Relaxed point defects in HgCdF4 (P4/mmm)

Each is one defect in a periodic cell, named by the atoms that it adds and removes. Nearby atoms may have rearranged, and its site needn't be the most stable one. Unless it was free, the lattice is the bulk crystal's, which may come from another functional.

One interstitial H atom (Cd10F40HHg10, charge +1), loosely relaxed in r2SCAN+rVV10:
61
Lattice="3.8432 7.6864 -5.4615 3.8432 7.6864 5.4615 7.6864 -3.8432 -5.4615" pbc="T T T"
Cd 9.563 5.765 -8.208
Cd 9.581 1.989 -8.103
F 7.607 1.977 -6.939
F 7.565 5.666 -6.861
F 11.522 5.749 -6.935
F 9.522 7.659 -6.937
F 9.609 0.069 -6.792
F 9.59 3.878 -6.826
Hg 11.517 7.635 -5.554
Hg 7.654 0.04 -5.489
Hg 7.629 7.657 -5.513
Hg 7.683 3.845 -5.417
F 9.619 7.566 -4.192
F 11.606 9.59 -4.182
F 7.644 -1.876 -4.085
F 5.735 0.042 -4.098
F 7.65 1.939 -4.088
F 5.707 3.902 -4.088
F 11.533 5.74 -4.079
F 5.743 7.71 -4.075
F 7.706 9.56 -4.052
F 9.602 0.013 -4.017
F 9.61 3.819 -4.022
F 7.661 5.776 -4.033
F 13.412 11.555 -4.034
F 3.812 5.908 -3.888
F 13.32 7.716 -3.9
Cd 9.738 9.438 -2.992
Cd 5.726 1.944 -2.754
Cd 5.743 9.634 -2.791
Cd 9.604 1.91 -2.715
Cd 9.6 5.732 -2.744
Cd 5.789 5.82 -2.688
F 7.662 1.887 -1.469
F 9.553 7.715 -1.506
F 7.857 9.824 -1.455
F 1.87 0.006 -1.433
F 3.813 1.939 -1.429
F 9.613 3.823 -1.401
F 5.753 3.851 -1.434
F 7.696 5.765 -1.395
F 11.503 5.818 -1.431
F 5.897 7.815 -1.428
H 8.634 10.653 -1.444
F 9.438 11.434 -1.435
F 5.805 11.496 -1.357
F 3.899 5.829 -1.325
F 7.688 13.426 -1.316
Hg 3.851 3.842 0.021
Hg 7.678 3.855 -0.03
Hg 11.497 3.896 0.007
Hg 3.864 7.707 0.012
Hg 7.703 7.694 0.01
Hg 7.493 11.727 0.266
F 5.778 3.799 1.424
F 7.656 5.771 1.426
F 5.775 7.705 1.398
F 7.638 9.671 1.359
F 3.843 5.748 1.465
Cd 5.731 5.783 2.704
Cd 5.736 9.616 2.754

One interstitial H atom (Cd10F40HHg10, charge -1), loosely relaxed in r2SCAN+rVV10:
61
Lattice="3.8432 7.6864 -5.4615 3.8432 7.6864 5.4615 7.6864 -3.8432 -5.4615" pbc="T T T"
H 11.51 3.816 -9.237
Cd 9.603 1.899 -8.192
Cd 9.589 5.771 -8.192
F 7.692 1.902 -6.873
F 7.695 5.756 -6.874
F 9.593 7.684 -6.874
F 13.445 7.678 -6.874
F 9.62 3.823 -6.823
F 11.513 5.755 -6.823
Hg 7.688 0.013 -5.468
Hg 7.712 3.817 -5.463
Hg 7.703 7.689 -5.469
Hg 11.507 7.663 -5.463
Hg 3.861 7.698 -5.419
F 5.693 0.052 -4.057
F 5.847 3.787 -4.057
F 7.731 5.687 -4.059
F 13.377 7.643 -4.06
F 11.478 9.529 -4.056
F 7.744 9.684 -4.057
F 7.713 1.884 -4.039
F 9.625 3.8 -4.033
F 11.49 5.75 -4.034
F 9.574 7.663 -4.04
F 7.681 -1.607 -3.892
F 3.856 5.441 -3.889
F 6.086 7.694 -3.891
F 13.132 11.52 -3.89
Cd 5.769 1.92 -2.737
Cd 9.625 1.912 -2.717
Cd 9.601 5.75 -2.72
Cd 5.789 5.756 -2.73
Cd 5.775 9.629 -2.729
Cd 9.612 9.606 -2.737
F 1.934 0.007 -1.425
F 3.858 1.93 -1.415
F 7.677 1.909 -1.413
F 1.933 3.849 -1.413
F 5.784 3.843 -1.412
F 9.601 3.837 -1.421
F 3.866 5.773 -1.36
F 7.681 5.773 -1.413
F 11.529 5.771 -1.424
F 5.758 7.706 -1.361
F 9.603 7.695 -1.414
F 7.689 9.623 -1.413
F 9.624 11.515 -1.414
F 7.699 13.437 -1.422
Hg 7.677 3.839 -0.009
Hg 3.871 3.864 -0.002
Hg 3.846 7.686 0.027
Hg 7.668 7.71 -0.002
Hg 7.694 11.516 -0.01
F 2.002 3.884 1.404
F 5.804 3.863 1.421
F 3.887 5.778 1.427
F 7.646 5.842 1.402
F 5.753 7.727 1.428
F 7.669 9.643 1.419
Cd 5.777 5.775 2.74
Cd 5.757 9.618 2.738

One interstitial H atom (Cd10F40HHg10, charge +1), loosely relaxed in HSE06:
61
Lattice="3.8432 7.6864 -5.4615 3.8432 7.6864 5.4615 7.6864 -3.8432 -5.4615" pbc="T T T"
Cd 9.564 5.762 -8.21
Cd 9.582 1.994 -8.104
F 7.61 1.979 -6.936
F 7.558 5.661 -6.852
F 11.52 5.752 -6.924
F 9.514 7.654 -6.935
F 9.606 0.074 -6.785
F 9.589 3.875 -6.82
Hg 11.511 7.636 -5.559
Hg 7.655 0.037 -5.488
Hg 7.626 7.658 -5.513
Hg 7.692 3.846 -5.409
F 9.618 7.571 -4.198
F 11.597 9.589 -4.188
F 7.642 -1.875 -4.094
F 5.73 0.045 -4.111
F 7.649 1.941 -4.102
F 5.706 3.901 -4.096
F 11.533 5.742 -4.09
F 5.745 7.713 -4.081
F 7.707 9.561 -4.058
F 9.604 0.012 -4.017
F 9.611 3.82 -4.027
F 7.662 5.775 -4.04
F 13.411 11.557 -4.041
F 3.807 5.9 -3.899
F 13.33 7.716 -3.911
Cd 9.744 9.431 -3
Cd 5.727 1.944 -2.753
Cd 5.735 9.635 -2.794
Cd 9.605 1.911 -2.715
Cd 9.6 5.731 -2.744
Cd 5.789 5.819 -2.69
F 7.663 1.881 -1.468
F 9.552 7.718 -1.501
F 1.873 0.009 -1.424
F 3.81 1.941 -1.422
F 5.753 3.848 -1.421
F 9.616 3.821 -1.393
F 7.694 5.761 -1.388
F 11.501 5.82 -1.425
F 5.903 7.819 -1.422
F 7.867 9.825 -1.448
H 8.64 10.649 -1.442
F 9.438 11.427 -1.424
F 3.904 5.834 -1.317
F 5.804 11.494 -1.342
F 7.691 13.425 -1.304
Hg 3.849 3.846 0.02
Hg 7.681 3.852 -0.031
Hg 11.499 3.899 0.008
Hg 3.861 7.707 0.014
Hg 7.701 7.687 0.014
Hg 7.496 11.733 0.273
F 7.636 9.674 1.35
F 5.778 3.798 1.423
F 7.657 5.77 1.422
F 5.771 7.707 1.386
F 3.848 5.747 1.462
Cd 5.73 5.793 2.701
Cd 5.733 9.614 2.755

One interstitial H atom (Cd10F40HHg10, atomic moments summing to 0.6 μB), relaxed in HSE06:
61
Lattice="3.8432 7.6864 -5.4615 3.8432 7.6864 5.4615 7.6864 -3.8432 -5.4615" pbc="T T T"
H 10.628 2.933 -9.482
Cd 9.638 5.794 -8.112
Cd 9.445 1.779 -7.91
F 9.575 3.815 -6.859
F 11.546 5.769 -6.886
F 7.719 5.777 -6.831
F 9.659 7.728 -6.818
F 7.579 1.907 -6.714
Hg 7.747 7.713 -5.451
Hg 7.664 3.899 -5.396
Hg 11.574 7.716 -5.418
Hg 7.642 0.007 -5.348
F 7.654 -1.97 -4.087
F 11.605 5.763 -4.115
F 5.749 7.678 -4.128
F 5.758 0.008 -3.977
F 9.576 0.019 -3.976
F 7.66 2.008 -3.974
F 9.632 3.869 -4.02
F 5.663 3.977 -4.048
F 7.7 5.809 -4.019
F 3.717 5.955 -4.026
F 9.666 7.711 -4.017
F 7.673 9.599 -4.046
F 13.638 11.373 -4.001
F 11.569 9.656 -3.94
Cd 5.77 1.966 -2.699
Cd 9.636 1.956 -2.694
Cd 5.791 5.801 -2.69
Cd 9.62 5.79 -2.74
Cd 5.758 9.61 -2.729
Cd 9.583 9.611 -2.701
F 2.078 0.027 -1.556
F 11.565 5.888 -1.541
F 3.879 1.96 -1.411
F 5.777 3.871 -1.409
F 3.81 5.742 -1.418
F 7.709 5.759 -1.382
F 5.751 7.684 -1.447
F 9.595 7.679 -1.365
F 7.67 9.6 -1.42
F 9.625 11.548 -1.411
F 5.788 11.565 -1.354
F 7.755 13.503 -1.363
F 7.733 1.951 -1.347
F 1.911 3.764 -1.26
F 9.677 3.888 -1.34
Hg 3.862 3.845 0.046
Hg 7.692 3.83 -0.002
Hg 3.849 7.676 -0.005
Hg 7.714 7.666 0.002
Hg 7.694 11.528 -0.035
F 5.832 7.627 1.335
F 5.774 3.829 1.408
F 7.818 5.643 1.438
F 3.857 5.768 1.439
F 7.729 9.623 1.376
F 5.831 11.599 1.495
Cd 5.826 5.735 2.701
Cd 5.841 9.627 2.655
Hg 4.058 7.873 5.205

One interstitial H atom (Cd10F40HHg10, charge -1), relaxed in HSE06:
61
Lattice="3.8432 7.6864 -5.4615 3.8432 7.6864 5.4615 7.6864 -3.8432 -5.4615" pbc="T T T"
Cd 9.604 1.898 -8.202
Cd 9.588 5.771 -8.201
F 7.694 1.906 -6.877
F 7.7 5.759 -6.877
F 9.597 7.683 -6.877
F 9.626 3.82 -6.809
F 11.509 5.749 -6.81
Hg 7.69 0.026 -5.48
Hg 7.719 3.814 -5.468
Hg 7.717 7.686 -5.481
Hg 11.505 7.656 -5.468
Hg 3.855 7.693 -5.397
F 5.676 0.066 -4.073
F 5.864 3.773 -4.074
F 7.741 5.668 -4.072
F 13.358 7.631 -4.072
F 11.465 9.512 -4.074
F 7.758 9.701 -4.075
F 7.722 1.877 -4.049
F 9.63 3.789 -4.03
F 11.479 5.745 -4.03
F 9.568 7.654 -4.049
F 7.682 -1.539 -3.867
F 3.856 5.37 -3.862
F 6.154 7.695 -3.866
F 13.062 11.521 -3.863
H 3.833 7.669 -3.776
Cd 5.769 1.92 -2.748
Cd 9.631 1.909 -2.714
Cd 9.599 5.744 -2.715
Cd 5.79 5.757 -2.739
Cd 5.776 9.63 -2.738
Cd 9.612 9.606 -2.748
F 1.927 0.01 -1.403
F 3.859 1.929 -1.413
F 7.676 1.91 -1.412
F 5.781 3.844 -1.416
F 9.603 3.832 -1.403
F 1.93 3.853 -1.416
F 7.676 5.771 -1.416
F 11.523 5.766 -1.402
F 9.603 7.697 -1.411
F 7.689 9.62 -1.416
F 5.762 11.516 -1.416
F 9.623 11.513 -1.413
F 7.701 13.441 -1.404
F 3.869 5.779 -1.347
F 5.752 7.709 -1.348
Hg 7.663 3.841 -0.021
Hg 3.874 3.87 -0.007
Hg 3.846 7.686 0.038
Hg 7.661 7.713 -0.007
Hg 7.692 11.502 -0.021
F 2.021 3.894 1.39
F 5.812 3.873 1.411
F 3.899 5.782 1.431
F 7.636 5.862 1.39
F 5.749 7.739 1.431
F 7.66 9.65 1.411
Cd 5.779 5.782 2.745
Cd 5.75 9.619 2.744
